Relaxed surfaces of Ti6Be2C7 (R-3m)

Miller indices refer to the conventional cell with roughly a = 3.1 Å, c = 52.6 Å. A slab's termination, or an adsorbate's site, needn't be the most stable one. Unless it was free, the lattice is the bulk crystal's, which may come from another functional.

A (0001) slab (2 Be, 7 C and 6 Ti atoms), relaxed in r2SCAN:
15
Lattice="3.0576 0 0 -1.5288 2.6479 0 0 0 30.9173" pbc="T T F"
Be 0 0 7.449
C 0 1.765 7.896
Ti 1.529 0.883 9.212
C 0 0 10.455
Ti 0 1.765 11.713
C 1.529 0.883 12.958
Ti 0 0 14.21
C 0 1.765 15.459
Ti 1.529 0.883 16.707
C 0 0 17.96
Ti 0 1.765 19.204
C 1.529 0.883 20.462
Ti 0 0 21.706
C 0 1.765 23.022
Be 1.529 0.883 23.468

A (1 0 -1 13) slab (10 Be, 35 C and 30 Ti atoms), relaxed in r2SCAN:
75
Lattice="3.0576 0 0 -1.5288 20.9599 0 0 0 25.0264" pbc="T T F"
Be 0 7.973 7.55
C 1.529 8.872 7.777
Ti 0 10.429 7.913
C 1.529 11.962 7.867
Ti 0 13.476 8.003
C 1.529 15.008 7.958
Ti 0 16.529 8.109
C 1.529 18.056 8.059
C 0 0.146 8.16
Ti 0 19.58 8.213
Ti 1.529 1.673 8.315
C 0 3.199 8.266
Ti 1.529 4.723 8.411
C 0 6.296 8.357
Be 1.529 7.219 8.775
Be 1.529 9.33 9.584
C 0 10.293 9.996
Ti 1.529 11.888 10.057
C 0 13.394 10.081
Ti 1.529 14.939 10.161
C 0 16.452 10.187
Ti 1.529 17.984 10.267
C 0 19.506 10.289
Ti 0 0.073 10.368
C 1.529 1.605 10.389
Ti 0 3.125 10.468
C 1.529 4.672 10.481
Ti 0 6.202 10.565
C 1.529 7.771 10.593
Be 0 8.715 11.033
Be 0 10.791 11.784
C 1.529 11.739 12.212
Ti 0 13.33 12.252
C 1.529 14.845 12.303
Ti 0 16.381 12.364
C 1.529 17.901 12.414
C 0 0 12.513
Ti 0 19.434 12.464
Ti 1.529 1.526 12.563
C 0 3.058 12.612
Ti 1.529 4.579 12.663
C 0 6.115 12.724
Ti 1.529 7.63 12.774
C 0 9.221 12.814
Be 1.529 10.169 13.243
Be 1.529 12.244 13.993
C 0 13.189 14.434
Ti 1.529 14.758 14.462
C 0 16.288 14.545
Ti 1.529 17.835 14.559
C 0 19.355 14.638
C 1.529 1.453 14.737
Ti 1.529 20.887 14.658
Ti 0 2.975 14.759
C 1.529 4.508 14.84
Ti 0 6.021 14.866
C 1.529 7.566 14.945
Ti 0 9.072 14.969
C 1.529 10.667 15.031
Be 0 11.63 15.443
Be 0 13.741 16.251
Ti 0 16.237 16.615
C 1.529 14.664 16.67
Ti 0 19.287 16.711
Ti 1.529 1.38 16.814
C 1.529 17.761 16.76
Ti 1.529 4.431 16.918
C 1.529 20.814 16.866
C 0 2.904 16.968
Ti 1.529 7.483 17.024
C 0 5.952 17.069
Ti 1.529 10.531 17.114
C 0 8.998 17.159
C 0 12.088 17.25
Be 1.529 12.987 17.476

A (1 0 -1 16) slab (10 Be, 35 C and 30 Ti atoms), relaxed in r2SCAN:
75
Lattice="3.0576 0 0 0 22.5188 0 0 0 24.1739" pbc="T T F"
C 0 5.699 7.381
C 0 2.673 7.534
Ti 1.529 4.225 7.512
Ti 1.529 1.204 7.737
Be 1.529 6.627 7.65
C 0 22.184 7.746
C 0 19.168 7.966
Ti 1.529 20.693 7.96
C 0 16.154 8.19
Ti 1.529 17.671 8.183
Be 1.529 9.207 8.379
C 0 13.15 8.39
Ti 1.529 14.656 8.386
C 0 10.091 8.547
Ti 1.529 11.648 8.558
C 1.529 7.58 9.223
Ti 0 5.938 9.492
C 1.529 4.416 9.589
Ti 0 2.875 9.728
Be 0 8.524 9.666
C 1.529 1.362 9.809
C 1.529 20.841 10.034
Ti 0 22.358 9.952
Ti 0 19.33 10.181
Be 0 10.689 10.313
C 1.529 17.802 10.26
Ti 0 16.307 10.393
C 1.529 14.761 10.473
C 1.529 11.673 10.647
Ti 0 13.273 10.574
C 0 9.194 11.426
Ti 1.529 7.622 11.541
C 0 6.111 11.633
Ti 1.529 4.568 11.736
Be 1.529 10.187 11.787
C 0 3.046 11.861
Ti 1.529 1.52 11.972
C 0 0 12.087
Ti 1.529 20.999 12.202
C 0 19.473 12.313
Be 1.529 12.332 12.387
Ti 1.529 17.951 12.437
C 0 16.408 12.541
Ti 1.529 14.896 12.633
C 0 13.325 12.748
C 1.529 10.846 13.527
Ti 0 9.246 13.6
C 1.529 7.758 13.701
Ti 0 6.211 13.781
C 1.529 4.716 13.914
Be 0 11.83 13.861
Ti 0 3.189 13.993
C 1.529 1.678 14.14
Ti 0 0.161 14.222
Ti 0 19.643 14.446
C 1.529 21.157 14.365
Be 0 13.995 14.508
C 1.529 18.103 14.585
Ti 0 16.58 14.682
C 1.529 14.939 14.951
Ti 1.529 10.87 15.616
C 0 12.428 15.627
Ti 1.529 7.863 15.788
C 0 9.369 15.784
Be 1.529 13.312 15.795
Ti 1.529 4.848 15.991
C 0 6.365 15.983
Ti 1.529 1.825 16.214
C 0 3.351 16.207
C 0 0.334 16.427
Ti 1.529 21.315 16.437
Be 1.529 15.892 16.524
C 0 19.846 16.64
Ti 1.529 18.294 16.662
C 0 16.82 16.793
